Relaxed surfaces of HfAs2Mn (P3m1)

Miller indices refer to the conventional cell with roughly a = 3.9 Å, c = 6.6 Å. A slab's termination, or an adsorbate's site, needn't be the most stable one. Unless it was free, the lattice is the bulk crystal's, which may come from another functional.

A (0001) slab (16 As, 8 Hf and 8 Mn atoms, net moment 0.1 μB), relaxed in r2SCAN with the first 8 atoms held:
32
Lattice="6.7517 0 0 0 7.7677 0 0 0 28.4344" pbc="T T F"
Mn 5.609 1.957 14.217
Mn 2.233 3.869 14.217
Mn 5.609 5.841 14.217
Mn 2.233 7.753 14.217
As 4.49 0.001 15.36
As 1.114 1.941 15.36
As 4.49 3.885 15.36
As 1.114 5.824 15.36
Mn 2.198 3.84 7.904
Mn 5.574 5.87 7.904
As 4.521 3.812 8.647
As 1.145 5.898 8.647
As 4.425 0.036 8.676
As 1.049 1.906 8.676
Hf 6.693 0.044 10.278
Hf 3.317 1.898 10.278
Hf 6.743 3.847 10.335
Hf 3.367 5.863 10.335
As 5.567 1.944 11.76
As 2.241 3.88 11.778
As 5.617 5.829 11.778
As 2.191 7.765 11.76
Hf 3.341 1.96 16.979
Hf 6.751 3.916 16.993
Hf 3.375 5.794 16.993
Hf 6.717 7.75 16.979
As 5.553 2.038 18.538
As 2.279 3.948 18.516
As 5.654 5.761 18.516
As 2.177 7.672 18.538
Mn 1.135 1.986 19.244
Mn 4.511 7.724 19.244

A (11-20) slab (16 As, 8 Hf and 8 Mn atoms, net moment 0.2 μB), relaxed in r2SCAN:
32
Lattice="6.7172 0 0 -0.0059 6.7517 0 0 0 28.596" pbc="T T F"
As 1.341 5.388 7.315
As 5.116 1.214 7.498
Hf 6.691 3.29 7.893
Mn 3.284 6.449 8.467
Hf 0.063 6.631 9.235
As 1.63 2.096 9.423
Mn 4.109 2.255 9.531
As 5.069 4.542 9.487
As 1.64 5.585 11.262
As 5.304 1.074 11.427
Hf 0.235 3.318 11.463
Mn 4.089 5.621 11.556
Hf 0.304 6.709 13.249
As 1.713 2.215 13.316
Mn 4.189 2.198 13.336
As 5.356 4.447 13.341
As 5.359 1.071 15.256
Hf 0.307 3.333 15.347
As 1.71 5.591 15.28
Mn 4.186 5.573 15.26
Mn 4.092 2.245 17.04
Hf 0.232 6.693 17.133
As 5.301 4.45 17.169
As 1.643 2.209 17.334
As 5.072 1.166 19.109
Mn 4.106 5.631 19.065
As 1.627 5.471 19.173
Hf 0.066 3.255 19.361
Mn 3.287 3.073 20.129
Hf 6.688 6.666 20.703
As 5.113 4.589 21.098
As 1.344 2.012 21.281

A (0001) slab (16 As, 8 Hf and 8 Mn atoms), relaxed in r2SCAN with the first 16 atoms held:
32
Lattice="6.7517 0 0 0 7.7677 0 0 0 25.9559" pbc="T T F"
Hf 3.376 1.946 10.319
Hf 0 3.879 10.319
Hf 3.376 5.83 10.319
Hf 0 7.763 10.319
As 2.246 0 11.739
As 5.622 1.942 11.739
As 2.246 3.884 11.739
As 5.622 5.826 11.739
Mn 5.609 1.957 14.217
Mn 2.233 3.869 14.217
Mn 5.609 5.841 14.217
Mn 2.233 7.753 14.217
As 4.49 0.001 15.36
As 1.114 1.941 15.36
As 4.49 3.885 15.36
As 1.114 5.824 15.36
Mn 5.622 1.947 7.647
Mn 2.246 3.879 7.647
Mn 5.622 5.831 7.647
Mn 2.246 7.763 7.647
As 1.123 1.952 8.599
As 4.499 3.874 8.599
As 1.123 5.836 8.599
As 4.499 7.758 8.599
Hf 6.737 0.005 17.078
Hf 3.361 1.937 17.078
Hf 6.737 3.888 17.078
Hf 3.361 5.821 17.078
As 5.604 1.945 18.447
As 2.229 3.88 18.447
As 5.604 5.829 18.447
As 2.229 7.764 18.447

A (10-10) slab (16 As, 8 Hf and 8 Mn atoms), relaxed in r2SCAN with the first 10 atoms held:
32
Lattice="6.7172 0 0 0 7.7677 0 0 0 27.3852" pbc="T T F"
Hf 0.105 1.938 12.015
Hf 0.105 5.821 12.015
As 5.145 3.883 13.133
As 5.145 7.766 13.133
As 1.523 1.942 14.262
Mn 4.001 1.927 14.252
As 1.523 5.826 14.262
Mn 4.001 5.811 14.252
Hf 0.102 0.004 15.391
Hf 0.102 3.888 15.391
As 1.313 1.942 7.341
As 1.313 5.826 7.341
Hf 0.215 3.88 8.674
Hf 0.215 7.764 8.674
Mn 2.559 1.916 9.464
Mn 2.559 5.8 9.464
As 5.155 1.952 9.617
As 5.155 5.836 9.617
Mn 4.25 0.022 10.845
Mn 4.25 3.906 10.845
As 1.696 3.875 10.919
As 1.696 7.759 10.919
As 5.09 1.938 16.487
As 5.09 5.822 16.487
As 1.584 -0.001 17.591
As 1.584 3.883 17.591
Mn 4.062 0.016 17.879
Mn 4.062 3.9 17.879
Hf 6.646 1.943 18.606
Hf 6.646 5.827 18.606
As 5.453 0.006 19.932
As 5.453 3.889 19.932

A (01-11) slab (32 As, 16 Hf and 16 Mn atoms), relaxed in r2SCAN with the first 32 atoms held:
64
Lattice="7.7677 0 0 0 15.0409 0 0 0 25.1492" pbc="T T F"
As 0 6.36 10.515
As 3.884 6.36 10.515
As 1.942 13.88 10.515
As 5.826 13.88 10.515
Hf 1.946 4.583 10.886
Hf 5.83 4.583 10.886
Hf 3.879 12.104 10.886
Hf 7.763 12.104 10.886
As 0.001 2.583 11.133
As 3.885 2.583 11.133
As 1.941 10.103 11.133
As 5.824 10.103 11.133
Mn 1.957 1.059 11.619
Mn 5.841 1.059 11.619
Mn 3.869 8.579 11.619
Mn 7.753 8.579 11.619
As 1.942 4.842 13.531
As 5.826 4.842 13.531
As 0 12.362 13.531
As 3.884 12.362 13.531
Hf 3.879 3.065 13.902
Hf 7.763 3.065 13.902
Hf 1.946 10.585 13.902
Hf 5.83 10.585 13.902
As 1.941 1.065 14.148
As 5.824 1.065 14.148
As 0.001 8.585 14.148
As 3.885 8.585 14.148
Mn 1.957 7.061 14.634
Mn 5.841 7.061 14.634
Mn 3.869 14.582 14.634
Mn 7.753 14.582 14.634
As 0.005 0.256 7.411
As 3.889 0.256 7.411
As 1.937 7.776 7.411
As 5.821 7.776 7.411
Hf 3.88 6.104 7.964
Hf 7.764 6.104 7.964
Hf 1.946 13.624 7.964
Hf 5.829 13.624 7.964
As 1.937 4.125 8.114
As 5.821 4.125 8.114
As 0.005 11.646 8.114
As 3.889 11.646 8.114
Mn 3.88 2.511 8.463
Mn 7.764 2.511 8.463
Mn 1.946 10.032 8.463
Mn 5.83 10.032 8.463
Mn 3.809 5.562 16.348
Mn 7.693 5.562 16.348
Mn 2.017 13.082 16.348
Mn 5.901 13.082 16.348
Hf 1.959 1.314 16.677
Hf 5.843 1.314 16.677
As 0.011 3.128 16.687
As 3.895 3.128 16.687
Hf 3.866 8.835 16.677
Hf 7.75 8.835 16.677
As 1.931 10.648 16.687
As 5.815 10.648 16.687
As 1.909 6.963 17.218
As 5.793 6.963 17.218
As 0.033 14.483 17.218
As 3.917 14.483 17.218
